Relaxed crystal structures

LiHS (Ama2), relaxed in r2SCAN:
{"group": "Ama2", "cell": {"a": 6.107, "b": 5.571, "c": 5.545}, "sites": [["Li", "4a", 0, 0, 0], ["S", "4b", 0.25, 0.2368, 0.2654], ["H", "4b", 0.25, 0.0672, 0.4378]]}

Li3SF (Pm-3m), relaxed in r2SCAN:
{"group": "Pm-3m", "cell": {"a": 3.842}, "sites": [["S", "1a", 0, 0, 0], ["F", "1b", 0.5, 0.5, 0.5], ["Li", "3c", 0, 0.5, 0.5]]}

Li3SF (R-3c), relaxed in r2SCAN:
{"group": "R-3c", "cell": {"a": 5.492, "c": 13.179}, "sites": [["Li", "18e", 0.4489, 0, 0.25], ["S", "6a", 0, 0, 0.25], ["F", "6b", 0, 0, 0]]}

Li3SF (P63/mmc), relaxed in r2SCAN:
{"group": "P6_3/mmc", "cell": {"a": 3.901, "c": 10.427}, "sites": [["Li", "2b", 0, 0, 0.25], ["Li", "4f", "1/3", "2/3", 0.0765], ["S", "2a", 0, 0, 0], ["F", "2c", "1/3", "2/3", 0.25]]}

Li3SCl (R3c), relaxed in r2SCAN:
{"group": "R3c", "cell": {"a": 6.248, "c": 15.633}, "sites": [["S", "6a", 0, 0, 0], ["Cl", "6a", 0, 0, 0.2685], ["Li", "18b", 0.0623, 0.3718, 0.0621]]}

Li3SBr (R3c), relaxed in r2SCAN:
{"group": "R3c", "cell": {"a": 6.443, "c": 15.897}, "sites": [["S", "6a", 0, 0, 0], ["Br", "6a", 0, 0, 0.2624], ["Li", "18b", 0.0802, 0.3593, 0.0686]]}

Li4(SO4)S (Ima2), relaxed in r2SCAN:
{"group": "Ima2", "cell": {"a": 6.202, "b": 12.484, "c": 6.863}, "sites": [["S", "4b", 0.25, 0.1238, -0.0195], ["S", "4b", 0.25, 0.6278, 0], ["O", "8c", 0.4448, 0.1159, 0.1036], ["O", "4b", 0.25, 0.2282, 0.8776], ["O", "4b", 0.25, 0.0369, 0.8357], ["Li", "4a", 0, 0, 0.2856], ["Li", "4a", 0, 0, 0.6827], ["Li", "8c", 0.5314, 0.2325, 0.2647]]}

Li3SCl (Pmc21), relaxed in r2SCAN:
{"group": "Pmc2_1", "cell": {"a": 3.762, "b": 7.194, "c": 6.376}, "sites": [["Li", "2a", 0, 0.9184, 0.015], ["Li", "2a", 0, 0.3329, 0.1698], ["Li", "2b", 0.5, 0.1775, 0.8633], ["Cl", "2a", 0, 0.6531, 0.2662], ["S", "2b", 0.5, 0.1308, 0.2326]]}

Li3SCl (P63mc), relaxed in r2SCAN:
{"group": "P6_3mc", "cell": {"a": 3.988, "c": 12.946}, "sites": [["S", "2a", 0, 0, 0], ["Li", "2a", 0, 0, 0.1892], ["Cl", "2b", "1/3", "2/3", 0.2395], ["Li", "2b", "1/3", "2/3", 0.0489], ["Li", "2b", "1/3", "2/3", 0.4275]]}

Li3SCl (R3m), relaxed in r2SCAN:
{"group": "R3m", "cell": {"a": 4.022, "c": 37.428}, "sites": [["S", "3a", 0, 0, 0], ["S", "3a", 0, 0, 0.4221], ["Cl", "3a", 0, 0, 0.8371], ["Cl", "3a", 0, 0, 0.5802], ["Li", "3a", 0, 0, 0.0639], ["Li", "3a", 0, 0, 0.3535], ["Li", "3a", 0, 0, 0.4887], ["Li", "3a", 0, 0, 0.7725], ["Li", "3a", 0, 0, 0.9062], ["Li", "3a", 0, 0, 0.6443]]}

Li3SCl (R3m), relaxed in r2SCAN:
{"group": "R3m", "cell": {"a": 4.011, "c": 56.555}, "sites": [["S", "3a", 0, 0, 0], ["S", "3a", 0, 0, 0.3921], ["S", "3a", 0, 0, 0.7841], ["Cl", "3a", 0, 0, 0.1716], ["Cl", "3a", 0, 0, 0.8905], ["Cl", "3a", 0, 0, 0.6088], ["Li", "3a", 0, 0, 0.0423], ["Li", "3a", 0, 0, 0.4341], ["Li", "3a", 0, 0, 0.8279], ["Li", "3a", 0, 0, 0.2161], ["Li", "3a", 0, 0, 0.936], ["Li", "3a", 0, 0, 0.6514], ["Li", "3a", 0, 0, 0.3464], ["Li", "3a", 0, 0, 0.738], ["Li", "3a", 0, 0, 0.1285]]}

Li3SCl (R-3m), relaxed in r2SCAN:
{"group": "R-3m", "cell": {"a": 4.035, "c": 37.08}, "sites": [["S", "6c", 0, 0, 0.7112], ["Cl", "6c", 0, 0, 0.1271], ["Li", "6c", 0, 0, 0.7828], ["Li", "6c", 0, 0, 0.6448], ["Li", "6c", 0, 0, 0.0641]]}
